Relaxed surfaces of Ge3Sn3RhCo3Te6 (R3)

Miller indices refer to the conventional cell with roughly a = 12.8 Å, c = 15.6 Å. A slab's termination, or an adsorbate's site, needn't be the most stable one. Unless it was free, the lattice is the bulk crystal's, which may come from another functional.

A (10-11) slab (12 Co, 12 Ge, 4 Rh, 12 Sn and 24 Te atoms), relaxed in r2SCAN with the first 32 atoms held:
64
Lattice="9.0043 0 0 -0.0314 9.0043 0 0 0 31.0677" pbc="T T F"
Te 4.456 1.492 11.685
Te 7.543 8.972 11.709
Sn 4.34 7.407 11.831
Sn 1.391 8.948 11.987
Co 6.78 2.174 12.589
Co 2.152 2.268 12.631
Rh 6.681 6.704 12.629
Co 2.15 6.664 12.712
Ge 8.951 2.808 13.337
Sn 5.889 4.36 13.329
Te 8.946 5.781 13.495
Te 3.02 4.447 13.569
Te 2.992 1.238 14.856
Sn 6.05 1.412 14.87
Ge 2.777 7.405 14.888
Te 5.75 7.563 14.894
Te 8.908 2.992 16.174
Sn 8.912 6.049 16.348
Te 5.731 4.445 16.418
Ge 2.942 4.522 16.522
Co 2.229 6.691 17.088
Co 6.625 6.772 17.102
Co 6.683 2.144 17.197
Rh 2.241 2.249 17.194
Ge 7.364 8.946 17.739
Ge 4.511 1.575 17.9
Te 1.196 8.913 17.933
Te 4.405 7.626 17.967
Sn 7.36 5.883 19.292
Te 7.611 3.015 19.379
Te 1.445 5.737 19.387
Ge 1.559 2.948 19.464
Te 8.951 3.05 7.168
Te 5.713 4.53 7.526
Sn -0.016 6.009 7.463
Ge 3.051 4.587 7.992
Co 6.696 6.797 8.132
Co 6.762 2.269 8.276
Rh 2.238 2.367 8.344
Co 2.222 6.665 8.352
Ge 7.445 0.003 8.675
Te 4.464 7.737 8.791
Ge 4.544 1.621 8.89
Te 1.224 8.958 8.899
Sn 7.363 5.914 10.278
Te 7.645 3.038 10.399
Ge 1.529 2.975 10.521
Te 1.444 5.747 10.469
Te 4.408 1.396 20.715
Sn 4.352 7.334 20.807
Te 7.473 8.9 20.772
Sn 1.296 8.898 20.961
Co 6.705 2.098 21.616
Co 2.088 2.211 21.602
Co 2.108 6.618 21.691
Rh 6.65 6.61 21.683
Sn 5.759 4.284 22.037
Ge 8.902 2.895 22.081
Te 3.019 4.393 22.575
Te 8.912 5.635 22.736
Ge 3.048 7.751 23.402
Te 2.731 1.294 23.945
Sn 5.883 1.442 23.96
Te 5.621 7.428 24.044

A (10-11) slab (12 Co, 12 Ge, 4 Rh, 12 Sn and 24 Te atoms), relaxed in r2SCAN with the first 32 atoms held:
64
Lattice="9.0043 0 0 -0.0314 9.0043 0 0 0 31.062" pbc="T T F"
Sn 7.392 5.915 11.606
Te 7.642 3.046 11.694
Te 1.477 5.768 11.701
Ge 1.591 2.979 11.778
Te 4.456 1.492 13.003
Te 7.543 8.972 13.027
Sn 4.34 7.407 13.15
Sn 1.391 8.948 13.306
Co 6.78 2.174 13.908
Co 2.152 2.268 13.949
Rh 6.681 6.704 13.947
Co 2.15 6.664 14.031
Sn 5.889 4.36 14.647
Ge 8.951 2.808 14.656
Te 8.946 5.781 14.814
Te 3.02 4.447 14.888
Te 2.992 1.238 16.174
Sn 6.05 1.412 16.189
Ge 2.777 7.405 16.207
Te 5.75 7.563 16.212
Te 8.908 2.992 17.493
Te 5.731 4.445 17.736
Sn 8.912 6.049 17.667
Ge 2.942 4.522 17.841
Co 2.229 6.691 18.407
Co 6.625 6.772 18.421
Co 6.683 2.144 18.516
Rh 2.241 2.249 18.512
Ge 7.364 8.946 19.058
Ge 4.511 1.575 19.219
Te 4.405 7.626 19.286
Te 1.196 8.913 19.252
Te 5.951 7.514 6.986
Te 3.107 1.331 7.126
Sn 6.13 1.545 7.079
Ge 3.368 7.773 7.7
Te 8.952 3.077 8.355
Te 5.696 4.456 8.788
Sn -0.014 5.959 8.786
Ge 3.095 4.538 9.219
Co 6.707 6.81 9.336
Co 6.733 2.177 9.509
Rh 2.299 2.296 9.51
Co 2.321 6.705 9.452
Ge 7.435 0.004 9.905
Ge 4.583 1.632 10.16
Te 1.243 8.953 10.235
Te 4.54 7.69 10.281
Te 7.591 3.072 20.634
Sn 7.408 5.959 20.622
Ge 1.574 2.994 20.726
Te 1.421 5.773 20.662
Te 4.455 1.412 22.144
Te 7.576 8.947 22.067
Sn 4.354 7.388 22.271
Sn 1.426 8.93 22.342
Co 6.845 2.19 22.777
Co 2.139 2.328 22.788
Co 2.071 6.54 22.874
Rh 6.746 6.658 22.955
Ge 8.976 2.907 23.351
Sn 5.885 4.32 23.426
Te 3.067 4.404 23.731
Te 8.958 5.732 23.942

A (01-12) slab (12 Co, 12 Ge, 4 Rh, 12 Sn and 24 Te atoms), relaxed in r2SCAN with the first 22 atoms held:
64
Lattice="9.0043 0 0 0 12.7562 0 0 0 26.2866" pbc="T T F"
Co 6.78 3.197 11.458
Co 2.261 9.599 11.478
Co 6.657 9.647 11.545
Co 2.152 3.235 11.555
Te 2.992 0.934 12.403
Ge 8.951 3.118 12.436
Te 1.477 7.3 12.433
Sn 6.05 1.047 12.537
Sn 7.392 7.472 12.469
Te 4.437 9.641 12.761
Sn 5.889 4.224 13.526
Ge 7.395 10.736 13.531
Te 1.227 10.576 13.645
Te 3.02 4.116 13.758
Te 8.908 1.246 14.575
Te 8.946 5.112 14.647
Sn 4.34 7.439 14.616
Co 2.15 6.291 14.715
Rh 6.681 6.378 14.685
Co 6.683 12.679 14.701
Rh 2.241 0 14.773
Ge 4.511 11.78 14.798
Sn 5.784 10.601 7.135
Te 1.341 4.252 7.32
Te 2.881 10.466 7.433
Ge 7.621 4.562 7.606
Te 8.927 7.665 8.216
Rh 6.591 0.037 8.332
Sn 4.234 0.92 8.294
Te 8.885 11.689 8.391
Rh 2.239 6.384 8.59
Co 6.733 6.385 8.617
Co 2.097 12.609 8.576
Ge 4.541 5.731 8.768
Te 7.534 2.294 9.189
Sn 1.392 2.11 9.413
Te 5.763 8.572 9.375
Ge 2.96 8.534 9.532
Te 4.442 3.421 10.297
Sn 8.942 9.662 10.429
Ge 2.8 11.626 10.476
Te 5.778 11.759 10.493
Ge 1.55 5.253 10.565
Te 7.677 5.344 10.565
Te 7.514 8.655 15.591
Te 5.73 2.089 15.691
Sn 1.384 8.417 15.731
Ge 2.954 2.084 15.831
Ge 2.818 5.331 16.816
Te 4.392 9.808 16.782
Sn 8.946 3.261 16.884
Ge 1.559 11.758 16.927
Te 5.762 5.419 17.009
Te 7.532 11.912 16.999
Co 2.338 3.183 17.696
Co 6.779 9.604 17.699
Co 6.499 3.126 17.755
Co 2.057 9.604 17.773
Ge 8.915 9.556 18.298
Te 1.627 1.002 18.915
Te 2.668 7.37 18.855
Sn 5.659 7.7 18.864
Sn 7.696 1.32 18.995
Te 4.396 2.943 18.999

A (11-20) slab (12 Co, 12 Ge, 4 Rh, 12 Sn and 24 Te atoms), relaxed in r2SCAN with the first 22 atoms held:
64
Lattice="9.0043 0 0 -0.0628 12.7117 0 0 0 26.3421" pbc="T T F"
Rh 2.304 3.276 11.528
Rh 6.712 9.543 11.528
Co 6.746 3.204 11.605
Co 2.181 9.573 11.616
Ge 4.574 3.3 12.505
Te 7.673 5.364 12.529
Te 5.781 11.753 12.519
Ge 1.622 5.377 12.636
Ge 2.808 11.637 12.627
Te -0.027 9.505 12.794
Ge 7.458 2.033 13.548
Te 1.29 2.147 13.708
Sn 5.92 8.384 13.683
Te 3.051 8.616 13.791
Co 6.719 0.048 14.638
Te 4.5 1.263 14.644
Te 4.488 5.195 14.554
Sn 8.943 11.715 14.618
Co 6.812 6.316 14.709
Co 2.183 6.413 14.672
Co 2.261 12.692 14.686
Ge -0.022 7.294 14.788
Sn 5.857 2.007 7.348
Te 1.428 8.404 7.306
Te 2.901 2.309 7.42
Ge 7.753 8.127 7.465
Te 4.36 11.594 8.145
Te 4.553 7.394 8.28
Sn 0.05 5.354 8.375
Co 6.777 6.28 8.4
Co 2.21 0.161 8.523
Co 6.675 12.664 8.453
Ge 8.94 0.626 8.628
Co 2.317 6.349 8.569
Te 7.546 10.428 9.131
Te 5.803 4.209 9.366
Sn 1.425 10.629 9.44
Ge 3.031 4.353 9.472
Te 8.963 2.966 10.26
Sn 4.381 9.445 10.349
Sn 6.039 1.081 10.489
Sn 7.444 7.336 10.466
Te 3.068 0.932 10.659
Te 1.536 7.295 10.684
Te 7.587 4.102 15.624
Te 5.755 10.658 15.662
Ge 2.968 10.782 15.738
Sn 1.434 4.291 15.784
Te 8.919 9.397 16.677
Sn 7.535 0.955 16.896
Sn 4.497 3.052 16.884
Te 1.552 0.945 17.037
Te 2.993 7.188 17.029
Sn 6.108 7.338 16.957
Rh 2.297 9.682 17.749
Co 6.636 9.709 17.747
Co 2.185 3.239 17.86
Rh 6.879 3.252 17.88
Ge 4.549 9.755 18.37
Ge 3.316 5.027 18.633
Ge 1.332 11.548 18.881
Te 7.482 11.695 19.025
Te 0.124 3.76 19.104
Te 5.903 5.373 19.194

A (3-1-24) slab (24 Co, 24 Ge, 8 Rh, 24 Sn and 48 Te atoms), relaxed in r2SCAN with the first 64 atoms held:
128
Lattice="9.0043 0 0 -0.0628 28.5039 0 0 0 28.6565" pbc="T T F"
Co 6.749 17.056 12.043
Co 2.261 2.834 12.05
Co 6.657 2.907 12.089
Co 2.12 17.133 12.113
Te 8.908 8.157 12.859
Ge 2.777 12.75 13.032
Ge 8.92 17.422 12.953
Sn 4.309 22.261 12.977
Te 5.75 12.898 13.088
Ge 1.528 27.036 13.122
Te 7.579 27.126 13.063
Te 4.437 3.444 13.179
Ge 7.395 4.768 13.38
Sn 5.858 18.897 13.436
Te 7.511 23.785 13.355
Te 5.731 9.458 13.549
Rh 6.65 21.342 13.512
Te 1.227 4.675 13.553
Co 6.683 7.029 13.561
Rh 2.241 7.13 13.592
Co 2.119 21.278 13.579
Sn 1.359 23.674 13.612
Ge 2.942 9.498 13.672
Te 2.988 18.904 13.691
Te 4.393 25.239 13.814
Te 1.477 1.203 13.93
Sn 7.392 1.372 13.886
Te 2.961 15.452 13.898
Ge 4.511 6.267 14.049
Sn 8.912 11.003 13.99
Sn 6.018 15.612 13.967
Te 8.914 20.192 14.042
Co 2.229 11.377 14.895
Co 6.625 11.45 14.934
Co 6.718 25.599 14.888
Co 2.089 25.676 14.957
Te 8.877 16.7 15.703
Sn 4.34 2.3 15.822
Ge 8.889 25.965 15.798
Te 7.611 7.166 15.907
Ge 2.746 21.293 15.877
Te 5.718 21.441 15.932
Ge 1.559 7.075 15.966
Te 4.405 11.987 16.024
Te 7.543 3.824 16.2
Ge 7.364 13.311 16.225
Sn 5.826 27.44 16.28
Co 2.15 1.317 16.423
Rh 6.681 1.381 16.357
Te 1.196 13.219 16.398
Co 6.652 15.572 16.406
Rh 2.21 15.673 16.436
Te 5.7 18.001 16.393
Sn 1.391 3.713 16.456
Ge 2.911 18.041 16.517
Te 2.957 27.447 16.536
Te 4.425 5.278 16.659
Sn 7.36 9.915 16.73
Te 2.929 23.995 16.742
Te 1.445 9.746 16.774
Sn 8.881 19.546 16.834
Sn 5.987 24.156 16.812
Te 8.946 0.232 16.887
Ge 4.48 14.81 16.893
Te 8.9 19.774 7.173
Te 1.256 16.263 7.864
Ge 7.532 16.667 7.936
Te 5.666 21.135 7.868
Rh 2.188 18.731 8.102
Co 6.69 18.793 8.066
Ge 2.992 20.974 8.367
Sn 8.953 22.448 8.402
Ge 4.501 18.242 8.514
Co 6.663 22.954 9.278
Co 2.18 22.759 9.458
Te 5.971 4.32 10.038
Te 8.883 28.168 9.955
Sn 4.252 13.65 10.197
Te 4.43 23.587 10.215
Te 7.622 18.624 10.288
Te 7.488 15.236 10.395
Ge 1.466 18.509 10.361
Ge 7.382 24.835 10.474
Ge 3.317 4.31 10.662
Sn 5.782 10.285 10.683
Rh 6.591 12.808 10.669
Sn 1.359 15.189 10.671
Te 1.183 24.721 10.699
Te 5.679 0.863 10.788
Co 6.693 27.062 10.808
Te 2.894 10.401 10.861
Co 2.103 12.801 10.891
Te 4.409 16.763 10.886
Rh 2.184 27.16 10.859
Te 3.008 6.912 11.027
Sn 7.335 21.417 11.03
Sn 5.964 7.111 11.14
Ge 3.066 0.858 11.198
Sn 8.941 2.304 11.212
Te 8.897 11.859 11.228
Te 1.412 21.167 11.157
Ge 4.488 26.233 11.205
Co 2.278 19.847 17.66
Co 6.471 19.845 17.728
Co 6.728 5.614 17.754
Co 2.103 5.726 17.787
Ge 3.06 1.814 18.446
Ge 8.916 6.173 18.443
Sn 4.328 10.87 18.801
Ge 1.503 15.811 18.764
Te 7.543 15.949 18.76
Te 5.679 1.376 18.878
Sn 5.825 7.584 18.86
Te 4.362 20.261 18.926
Te 7.525 12.366 19.021
Co 2.048 9.83 19.112
Rh 6.724 9.922 19.19
Te 3.056 7.573 19.289
Sn 1.407 12.24 19.272
Te 4.41 13.91 19.64
Sn 7.684 18.802 19.642
Te 2.769 4.132 19.709
Sn 5.875 4.252 19.734
Te 1.593 18.465 19.729
Te 8.913 8.685 19.854
Co 6.847 14.27 20.346
Co 2.07 14.353 20.383
Ge 8.969 14.363 21.016
